Relaxed structures: R-3m PtCoO2(0001) on Pnma MgB4(100)

9 cells of PtCoO2(0001) on 2 of MgB4(100), with [1-210] along [011]; the film is strained by +3.6% and +1.1% in the plane and −0.7% along its normal. The learned potential PET-MAD placed the film on the substrate, for up to three pairs of terminations. DFT then relaxed up to 6 Å on each side of the interface, with the rest of the substrate held and the rest of the film rigid, and the same atoms of each slab alone.

The interface (128 B, 18 Co, 32 Mg, 36 O and 18 Pt atoms), relaxed in r2SCAN+rVV10:
232
Lattice="4.3772 7.3931 0 -4.3772 7.3931 0 0 0 46.08" pbc="T T F"
B 1.09 2.844 7.001
B -2.474 4.247 7.031
B 0.278 4.248 7.031
B 1.903 4.247 7.031
Mg -3.28 6.394 6.999
Mg 1.097 6.394 6.999
B 1.09 10.237 7.001
B 0.278 11.641 7.031
B -1.099 5.044 7.464
B -3.282 8.635 7.491
B 1.095 8.635 7.491
B -1.099 12.437 7.464
Mg -1.097 2.72 8.217
B -1.927 7.943 8.249
B 2.451 7.943 8.249
Mg -1.097 10.113 8.217
B -0.261 0.55 8.251
B -0.261 7.943 8.251
B -1.095 6.383 8.539
B 3.282 6.383 8.539
Mg 1.096 4.648 9.3
B -3.284 8.476 9.316
B 1.093 8.476 9.316
Mg 1.096 12.041 9.3
B -2.444 6.907 9.623
B 0.253 6.909 9.624
B 1.933 6.907 9.623
B 0.253 14.302 9.624
B 1.094 2.531 10.184
B 1.094 9.924 10.184
B -1.096 6.222 10.397
B 3.281 6.222 10.397
B -0.261 3.225 10.908
B -1.928 10.619 10.908
B -0.261 10.618 10.908
B 2.449 10.619 10.908
B -1.094 4.789 11.367
Mg -1.094 8.419 11.409
Mg 3.283 8.419 11.409
B -1.094 12.182 11.367
B 1.094 2.604 11.938
Mg -3.283 6.367 11.896
Mg 1.094 6.367 11.896
B 1.094 9.998 11.938
B -2.443 4.16 12.383
B 0.254 4.16 12.383
B 1.934 4.16 12.383
B 0.254 11.553 12.383
B -3.283 8.52 12.859
B 1.094 8.52 12.859
B -1.094 4.823 13.18
B -1.094 12.216 13.18
B -0.254 0.464 13.656
B -1.934 7.857 13.656
B -0.254 7.857 13.656
B 2.443 7.857 13.656
Mg -1.094 2.671 14.143
B -1.094 6.301 14.1
B 3.283 6.301 14.1
Mg -1.094 10.064 14.143
Mg 1.094 4.722 14.63
Mg 1.094 12.116 14.63
B -3.283 8.485 14.672
B 1.094 8.485 14.672
B -2.443 6.93 15.116
B 0.254 6.929 15.116
B 1.934 6.929 15.116
B 0.254 14.323 15.116
B 1.094 2.57 15.593
B 1.094 9.963 15.593
B -1.094 6.267 15.913
B 3.283 6.267 15.913
B -0.254 3.233 16.39
B -1.934 10.626 16.39
B -0.254 10.626 16.39
B 2.443 10.626 16.39
B -1.094 4.789 16.834
B -1.094 12.182 16.834
Mg -1.094 8.419 16.876
Mg 3.283 8.419 16.876
B 1.094 2.604 17.406
Mg -3.283 6.367 17.363
Mg 1.094 6.367 17.363
B 1.094 9.998 17.406
B -2.443 4.16 17.85
B 0.254 4.16 17.85
B 1.934 4.16 17.85
B 0.254 11.553 17.85
B -3.283 8.52 18.326
B 1.094 8.52 18.326
B -1.094 4.823 18.647
B -1.094 12.216 18.647
B -0.254 0.464 19.123
B -1.934 7.857 19.123
B -0.254 7.857 19.123
B 2.443 7.857 19.123
Mg -1.094 2.671 19.61
B -1.094 6.301 19.568
B 3.283 6.301 19.568
Mg -1.094 10.064 19.61
Mg 1.094 4.722 20.097
B -3.283 8.485 20.14
B 1.094 8.485 20.14
Mg 1.094 12.116 20.097
B -2.443 6.93 20.584
B 0.254 6.929 20.584
B 1.934 6.929 20.584
B 0.254 14.323 20.584
B 1.094 2.57 21.06
B 1.094 9.963 21.06
B -1.094 6.267 21.381
B 3.283 6.267 21.381
B -0.254 3.233 21.857
B -1.934 10.626 21.857
B -0.254 10.626 21.857
B 2.443 10.626 21.857
B -1.094 4.789 22.302
Mg -1.094 8.419 22.344
Mg 3.283 8.419 22.344
B -1.094 12.182 22.302
B 1.094 2.652 22.897
Mg 1.094 6.344 22.949
Mg -3.283 6.361 22.914
B 1.094 9.997 22.868
B -2.453 4.147 23.291
B 0.255 4.194 23.306
B 1.934 4.194 23.307
B 0.265 11.54 23.291
B 1.094 8.552 23.813
B -3.283 8.609 23.853
B -1.135 4.823 24.074
B -1.054 12.215 24.075
B -0.249 0.524 24.628
B -1.941 7.918 24.628
B -0.26 7.855 24.588
B 2.447 7.854 24.588
B -1.169 6.295 24.915
B 3.357 6.295 24.916
Mg -0.621 2.903 25.21
Mg -1.569 10.296 25.211
B 1.094 8.307 25.611
B -3.284 8.466 25.734
Mg 1.094 12.043 25.684
B 0.267 6.703 25.831
B 1.921 6.703 25.832
B -2.468 6.863 25.945
B 0.278 14.256 25.945
B 1.093 9.669 26.574
B -1.132 6.126 26.75
B 3.319 6.127 26.751
B 1.093 2.418 26.973
Mg -0.833 8.268 27.242
Mg 3.024 8.269 27.241
Mg 1.093 5.254 27.402
B -0.096 10.521 27.396
B 2.282 10.522 27.394
B -1.357 4.711 27.62
B -0.834 12.104 27.622
B -0.34 3.122 27.75
B -1.851 10.515 27.749
Pt 1.093 11.975 28.598
Pt 1.089 1.907 29.169
Pt -1.709 6.789 29.169
Pt 3.888 6.787 29.168
Pt 1.09 7.172 29.277
Pt -0.434 9.535 29.318
Pt 2.614 9.535 29.317
Pt -0.32 4.408 29.412
Pt 2.502 4.406 29.413
O 1.089 1.91 31.327
O -1.819 6.856 31.299
O 3.997 6.856 31.299
O -0.353 4.429 31.437
O 2.531 4.429 31.437
O 1.089 6.866 31.421
O -0.364 9.318 31.376
O 2.543 9.319 31.375
O 1.089 11.787 31.368
Co -0.362 1.114 32.282
Co -1.846 3.596 32.314
Co 1.089 3.577 32.333
Co -3.288 6.036 32.262
Co -0.37 6.068 32.327
Co 2.548 6.068 32.327
Co -1.837 8.507 32.282
Co 1.089 8.511 32.32
Co -0.353 10.989 32.314
O -0.368 2.757 33.248
O -1.847 5.249 33.247
O -3.288 7.698 33.225
O -1.831 10.15 33.248
O 1.089 10.176 33.248
O -0.352 12.642 33.247
O 1.089 5.244 33.271
O -0.382 7.718 33.25
O 2.56 7.718 33.25
Pt -0.37 2.776 35.252
Pt -1.829 5.24 35.252
Pt 1.089 5.24 35.252
Pt -3.288 7.704 35.252
Pt -0.37 7.704 35.252
Pt 2.548 7.704 35.252
Pt -1.829 10.169 35.252
Pt 1.089 10.169 35.252
Pt -0.37 12.633 35.252
O -0.37 2.773 37.224
O -1.829 5.237 37.224
O 1.089 5.237 37.224
O -3.288 7.702 37.224
O -0.37 7.702 37.224
O 2.549 7.702 37.224
O -1.829 10.166 37.224
O 1.09 10.166 37.224
O -0.37 12.63 37.224
Co 1.09 1.961 38.195
Co -0.37 4.425 38.195
Co 2.549 4.425 38.195
Co -1.829 6.89 38.195
Co 1.09 6.89 38.195
Co 4.008 6.89 38.195
Co -0.369 9.354 38.195
Co 2.549 9.354 38.195
Co 1.09 11.819 38.195
O -0.369 1.145 39.04
O -1.828 3.609 39.04
O 1.09 3.609 39.04
O -3.287 6.074 39.04
O -0.369 6.074 39.04
O 2.549 6.074 39.04
O -1.828 8.538 39.04
O 1.09 8.538 39.04
O -0.369 11.003 39.04

The strained slab of R-3m PtCoO2(0001) alone (18 Co, 36 O and 18 Pt atoms), relaxed in r2SCAN+rVV10:
72
Lattice="4.3772 7.3931 0 -4.3772 7.3931 0 0 0 23.04" pbc="T T F"
Pt 1.084 1.956 6.666
Pt -0.375 4.421 6.667
Pt 2.542 4.421 6.666
Pt -1.834 6.885 6.667
Pt 1.084 6.885 6.666
Pt 4.002 6.885 6.667
Pt -0.375 9.349 6.666
Pt 2.542 9.349 6.667
Pt 1.084 11.814 6.667
O 1.083 1.949 8.702
O -0.376 4.414 8.702
O 2.543 4.414 8.702
O -1.835 6.878 8.702
O 1.084 6.878 8.702
O 4.002 6.878 8.702
O -0.375 9.343 8.702
O 2.543 9.343 8.702
O 1.083 11.807 8.702
Co -0.375 1.138 9.641
Co -1.835 3.602 9.641
Co 1.084 3.602 9.64
Co -3.294 6.067 9.641
Co -0.375 6.067 9.64
Co 2.542 6.067 9.641
Co -1.835 8.531 9.641
Co 1.083 8.531 9.641
Co -0.376 10.995 9.641
O -0.375 2.79 10.586
O -1.834 5.255 10.586
O 1.083 5.254 10.586
O -3.293 7.719 10.586
O -0.376 7.718 10.586
O 2.542 7.719 10.586
O -1.835 10.183 10.586
O 1.083 10.183 10.586
O -0.376 12.647 10.586
Pt -0.375 2.787 12.591
Pt -1.835 5.251 12.591
Pt 1.084 5.251 12.591
Pt -3.294 7.715 12.591
Pt -0.375 7.715 12.591
Pt 2.543 7.715 12.591
Pt -1.834 10.18 12.591
Pt 1.084 10.18 12.591
Pt -0.375 12.644 12.591
O -0.375 2.784 14.562
O -1.834 5.248 14.562
O 1.084 5.248 14.562
O -3.293 7.713 14.562
O -0.375 7.713 14.562
O 2.543 7.713 14.562
O -1.834 10.177 14.562
O 1.084 10.177 14.562
O -0.375 12.641 14.562
Co 1.084 1.972 15.534
Co -0.375 4.436 15.534
Co 2.543 4.436 15.534
Co -1.834 6.901 15.534
Co 1.084 6.901 15.534
Co 4.002 6.901 15.534
Co -0.375 9.365 15.534
Co 2.543 9.365 15.534
Co 1.084 11.829 15.534
O -0.374 1.156 16.379
O -1.833 3.62 16.379
O 1.085 3.62 16.379
O -3.292 6.085 16.379
O -0.374 6.085 16.379
O 2.544 6.085 16.379
O -1.833 8.549 16.379
O 1.085 8.549 16.379
O -0.374 11.014 16.379

The interface (128 B, 18 Co, 32 Mg, 36 O and 18 Pt atoms), relaxed in r2SCAN+rVV10:
232
Lattice="4.3772 7.3931 0 -4.3772 7.3931 0 0 0 46.08" pbc="T T F"
B 1.09 2.844 6.989
B -2.474 4.247 7.019
B 0.278 4.248 7.019
B 1.903 4.247 7.019
Mg -3.28 6.394 6.987
Mg 1.097 6.394 6.987
B 1.09 10.237 6.989
B 0.278 11.641 7.019
B -1.099 5.044 7.452
B -3.282 8.635 7.478
B 1.095 8.635 7.478
B -1.099 12.437 7.452
B -0.261 0.55 8.239
Mg -1.097 2.72 8.205
B -1.927 7.943 8.237
B -0.261 7.943 8.239
B 2.451 7.943 8.237
Mg -1.097 10.113 8.205
B -1.095 6.383 8.527
B 3.282 6.383 8.527
Mg 1.096 4.648 9.288
B -3.284 8.476 9.304
B 1.093 8.476 9.304
Mg 1.096 12.041 9.288
B -2.444 6.907 9.61
B 0.253 6.909 9.612
B 1.933 6.907 9.61
B 0.253 14.302 9.612
B 1.094 2.531 10.171
B 1.094 9.924 10.171
B -1.096 6.222 10.384
B 3.281 6.222 10.384
B -0.261 3.225 10.896
B -1.928 10.619 10.896
B -0.261 10.618 10.896
B 2.449 10.619 10.896
B -1.094 4.789 11.354
Mg -1.094 8.419 11.397
Mg 3.283 8.419 11.397
B -1.094 12.182 11.354
B 1.094 2.604 11.926
Mg -3.283 6.367 11.884
Mg 1.094 6.367 11.884
B 1.094 9.998 11.926
B -2.443 4.16 12.37
B 0.254 4.16 12.37
B 1.934 4.16 12.37
B 0.254 11.553 12.37
B -3.283 8.52 12.847
B 1.094 8.52 12.847
B -1.094 4.823 13.167
B -1.094 12.216 13.167
B -0.254 0.464 13.644
B -1.934 7.857 13.644
B -0.254 7.857 13.644
B 2.443 7.857 13.644
Mg -1.094 2.671 14.13
B -1.094 6.301 14.088
B 3.283 6.301 14.088
Mg -1.094 10.064 14.13
Mg 1.094 4.722 14.617
Mg 1.094 12.116 14.617
B -3.283 8.485 14.66
B 1.094 8.485 14.66
B -2.443 6.93 15.104
B 0.254 6.929 15.104
B 1.934 6.929 15.104
B 0.254 14.323 15.104
B 1.094 2.57 15.58
B 1.094 9.963 15.58
B -1.094 6.267 15.901
B 3.283 6.267 15.901
B -0.254 3.233 16.378
B -1.934 10.626 16.378
B -0.254 10.626 16.378
B 2.443 10.626 16.378
B -1.094 4.789 16.822
B -1.094 12.182 16.822
Mg -1.094 8.419 16.864
Mg 3.283 8.419 16.864
B 1.094 2.604 17.394
Mg -3.283 6.367 17.351
Mg 1.094 6.367 17.351
B 1.094 9.998 17.394
B -2.443 4.16 17.838
B 0.254 4.16 17.838
B 1.934 4.16 17.838
B 0.254 11.553 17.838
B -3.283 8.52 18.314
B 1.094 8.52 18.314
B -1.094 4.823 18.635
B -1.094 12.216 18.635
B -0.254 0.464 19.111
B -1.934 7.857 19.111
B -0.254 7.857 19.111
B 2.443 7.857 19.111
Mg -1.094 2.671 19.598
B -1.094 6.301 19.555
B 3.283 6.301 19.555
Mg -1.094 10.064 19.598
Mg 1.094 4.722 20.085
B -3.283 8.485 20.127
B 1.094 8.485 20.127
Mg 1.094 12.116 20.085
B -2.443 6.93 20.572
B 0.254 6.929 20.572
B 1.934 6.929 20.572
B 0.254 14.323 20.572
B 1.094 2.57 21.048
B 1.094 9.963 21.048
B -1.094 6.267 21.369
B 3.283 6.267 21.369
B -0.254 3.233 21.845
B -1.934 10.626 21.845
B -0.254 10.626 21.845
B 2.443 10.626 21.845
B -1.094 4.789 22.289
Mg -1.094 8.419 22.331
Mg 3.283 8.419 22.331
B -1.094 12.182 22.289
B 1.096 2.615 22.862
Mg 1.099 6.38 22.855
B 1.09 10.013 22.876
Mg -3.297 6.325 23.072
B -2.442 4.156 23.307
B 0.257 4.183 23.261
B 1.932 4.187 23.266
B 0.248 11.552 23.313
B 1.09 8.545 23.795
B -3.286 8.556 23.793
B -1.09 4.818 24.08
B -1.103 12.23 24.099
B -0.259 0.508 24.605
B -1.935 7.886 24.603
B -0.257 7.872 24.58
B 2.436 7.891 24.605
B -1.101 6.291 24.96
B 3.286 6.329 24.986
Mg -1.363 2.711 25.157
Mg -0.825 10.119 25.156
Mg 1.081 4.716 25.485
B -3.276 8.522 25.599
B 1.077 8.493 25.65
B 0.269 6.843 25.943
B -2.44 6.908 26.016
B 1.925 6.893 26.005
B 0.251 14.329 26.036
B 1.069 2.651 26.437
B -1.109 6.197 26.754
B 3.293 6.339 26.853
B 1.027 9.832 26.926
B -0.264 3.343 27.234
B -2.014 10.858 27.199
Mg 1.011 12.478 27.253
B -0.423 10.261 27.75
B -0.59 4.942 27.788
B 2.68 5.062 27.796
B 2.519 10.069 27.816
Mg -0.295 7.955 27.911
Mg -3.563 8.403 28.009
O -0.415 5.167 29.193
O 2.467 5.194 29.205
O 2.48 10.042 29.241
O -0.419 10.127 29.223
O 0.99 7.644 29.337
O -1.915 7.717 29.269
O 1.025 12.571 29.273
O 1.006 2.626 29.39
O 3.974 7.674 29.368
Co 1.018 4.33 30.244
Co 2.478 6.843 30.249
Co -1.913 4.365 30.259
Co -3.355 6.817 30.295
Co -0.439 6.827 30.293
Co -1.914 9.301 30.324
Co 1.021 9.282 30.273
Co -0.423 11.773 30.265
Co -0.428 1.886 30.35
O -0.448 3.577 31.211
O -1.895 5.989 31.201
O 1.021 5.994 31.178
O -0.428 8.484 31.223
O 2.448 8.469 31.226
O -1.896 10.973 31.209
O 1.026 10.954 31.197
O -0.442 13.408 31.203
O -3.341 8.464 31.257
Pt -0.439 3.56 33.21
Pt -1.904 5.998 33.206
Pt 1.023 6.004 33.197
Pt -3.342 8.474 33.227
Pt -0.429 8.476 33.215
Pt 2.451 8.467 33.215
Pt 1.027 10.948 33.205
Pt -1.907 10.956 33.209
Pt -0.441 13.408 33.206
O -0.441 3.543 35.198
O -1.9 6.007 35.198
O 1.018 6.007 35.198
O -3.359 8.472 35.198
O -0.441 8.472 35.198
O 2.477 8.472 35.198
O -1.9 10.936 35.198
O 1.018 10.936 35.198
O -0.441 13.4 35.198
Co 1.018 2.732 36.136
Co -0.441 5.197 36.136
Co 2.478 5.197 36.136
Co -1.9 7.661 36.136
Co 1.018 7.661 36.136
Co 3.937 7.661 36.136
Co -0.441 10.126 36.136
Co 2.478 10.126 36.136
Co 1.018 12.59 36.136
O -0.441 1.92 37.051
O -1.901 4.384 37.051
O 1.018 4.384 37.051
O -3.36 6.848 37.051
O -0.441 6.848 37.051
O 2.477 6.849 37.051
O -1.901 9.313 37.051
O 1.018 9.313 37.051
O -0.441 11.777 37.051
Pt -0.44 1.893 39.118
Pt -1.899 4.357 39.118
Pt 1.019 4.357 39.118
Pt -3.358 6.821 39.118
Pt -0.44 6.821 39.118
Pt 2.478 6.821 39.118
Pt -1.899 9.286 39.118
Pt 1.019 9.286 39.118
Pt -0.44 11.75 39.118

The strained slab of R-3m PtCoO2(0001) alone (18 Co, 36 O and 18 Pt atoms), relaxed in r2SCAN+rVV10:
72
Lattice="4.3772 7.3931 0 -4.3772 7.3931 0 0 0 23.04" pbc="T T F"
O 0.989 2.689 6.64
O -0.47 5.154 6.64
O 2.448 5.154 6.64
O -1.929 7.618 6.64
O 0.989 7.618 6.64
O 3.908 7.618 6.64
O -0.47 10.082 6.64
O 2.448 10.082 6.64
O 0.989 12.547 6.64
Co -0.47 1.873 7.501
Co -1.929 4.337 7.501
Co 0.989 4.337 7.501
Co -3.388 6.802 7.501
Co -0.47 6.802 7.501
Co 2.448 6.802 7.501
Co -1.929 9.266 7.502
Co 0.989 9.266 7.502
Co -0.47 11.73 7.501
O -0.47 3.529 8.474
O -1.929 5.993 8.474
O 0.989 5.993 8.474
O -3.388 8.457 8.474
O -0.47 8.457 8.474
O 2.448 8.458 8.474
O -1.929 10.922 8.474
O 0.989 10.922 8.474
O -0.47 13.386 8.474
Pt -0.47 3.525 10.452
Pt -1.929 5.989 10.452
Pt 0.989 5.989 10.452
Pt -3.388 8.453 10.452
Pt -0.47 8.453 10.452
Pt 2.448 8.453 10.452
Pt -1.929 10.918 10.452
Pt 0.989 10.918 10.452
Pt -0.47 13.382 10.452
O -0.47 3.521 12.457
O -1.929 5.986 12.457
O 0.989 5.986 12.457
O -3.389 8.45 12.457
O -0.47 8.45 12.457
O 2.448 8.45 12.457
O -1.929 10.915 12.457
O 0.989 10.915 12.457
O -0.47 13.379 12.457
Co 0.989 2.711 13.395
Co -0.47 5.175 13.395
Co 2.448 5.175 13.395
Co -1.929 7.64 13.395
Co 0.989 7.64 13.395
Co 3.907 7.64 13.395
Co -0.47 10.104 13.395
Co 2.448 10.104 13.395
Co 0.989 12.569 13.395
O -0.471 1.898 14.309
O -1.93 4.363 14.309
O 0.988 4.363 14.309
O -3.389 6.827 14.309
O -0.471 6.827 14.309
O 2.447 6.827 14.309
O -1.93 9.292 14.309
O 0.988 9.292 14.309
O -0.471 11.756 14.309
Pt -0.47 1.871 16.377
Pt -1.929 4.336 16.377
Pt 0.989 4.336 16.377
Pt -3.388 6.8 16.377
Pt -0.47 6.8 16.377
Pt 2.449 6.8 16.377
Pt -1.929 9.264 16.377
Pt 0.99 9.264 16.377
Pt -0.47 11.729 16.377
